Relaxed crystal structures

SrMnTeO6 (P312), relaxed in r2SCAN+rVV10:
{"group": "P312", "cell": {"a": 5.067, "c": 5.38}, "sites": [["Sr", "1a", 0, 0, 0], ["Mn", "1d", "1/3", "2/3", 0.5], ["Te", "1f", "2/3", "1/3", 0.5], ["O", "6l", 0.3769, -0.0041, 0.301]]}

KFeTeO6 (P312), relaxed in r2SCAN+rVV10:
{"group": "P312", "cell": {"a": 5.012, "c": 5.924}, "sites": [["K", "1a", 0, 0, 0], ["Fe", "1d", "1/3", "2/3", 0.5], ["Te", "1f", "2/3", "1/3", 0.5], ["O", "6l", 0.376, -0.012, 0.3207]]}

KNiTeO6 (P312), relaxed in r2SCAN+rVV10:
{"group": "P312", "cell": {"a": 4.968, "c": 6.009}, "sites": [["K", "1a", 0, 0, 0], ["Ni", "1d", "1/3", "2/3", 0.5], ["Te", "1f", "2/3", "1/3", 0.5], ["O", "6l", 0.3725, -0.0117, 0.3217]]}

KNbTeO6 (Imma), relaxed in r2SCAN+rVV10:
{"group": "Imma", "cell": {"a": 7.187, "b": 7.298, "c": 10.265}, "sites": [["K", "4e", 0, 0.25, 0.6259], ["Nb", "4a", 0, 0, 0], ["Te", "4c", 0.25, 0.25, 0.25], ["O", "4e", 0, 0.25, 0.9347], ["O", "4e", 0, 0.25, 0.3215], ["O", "16j", 0.1965, 0.0625, 0.1277]]}

KFeTeO6 (Imma), relaxed in r2SCAN+rVV10:
{"group": "Imma", "cell": {"a": 7.052, "b": 6.813, "c": 9.737}, "sites": [["K", "4e", 0, 0.25, 0.6435], ["Fe", "4a", 0, 0, 0], ["Te", "4c", 0.25, 0.25, 0.25], ["O", "4e", 0, 0.25, 0.9464], ["O", "4e", 0, 0.25, 0.3354], ["O", "16j", 0.1888, 0.0405, 0.1278]]}

KAsTeO6 (Imma), no spin, relaxed in r2SCAN+rVV10:
{"group": "Imma", "cell": {"a": 7.047, "b": 6.729, "c": 9.728}, "sites": [["K", "4e", 0, 0.25, 0.6439], ["As", "4a", 0, 0, 0], ["Te", "4c", 0.25, 0.25, 0.25], ["O", "4e", 0, 0.25, 0.9374], ["O", "4e", 0, 0.25, 0.3342], ["O", "16j", 0.1896, 0.0399, 0.1264]]}
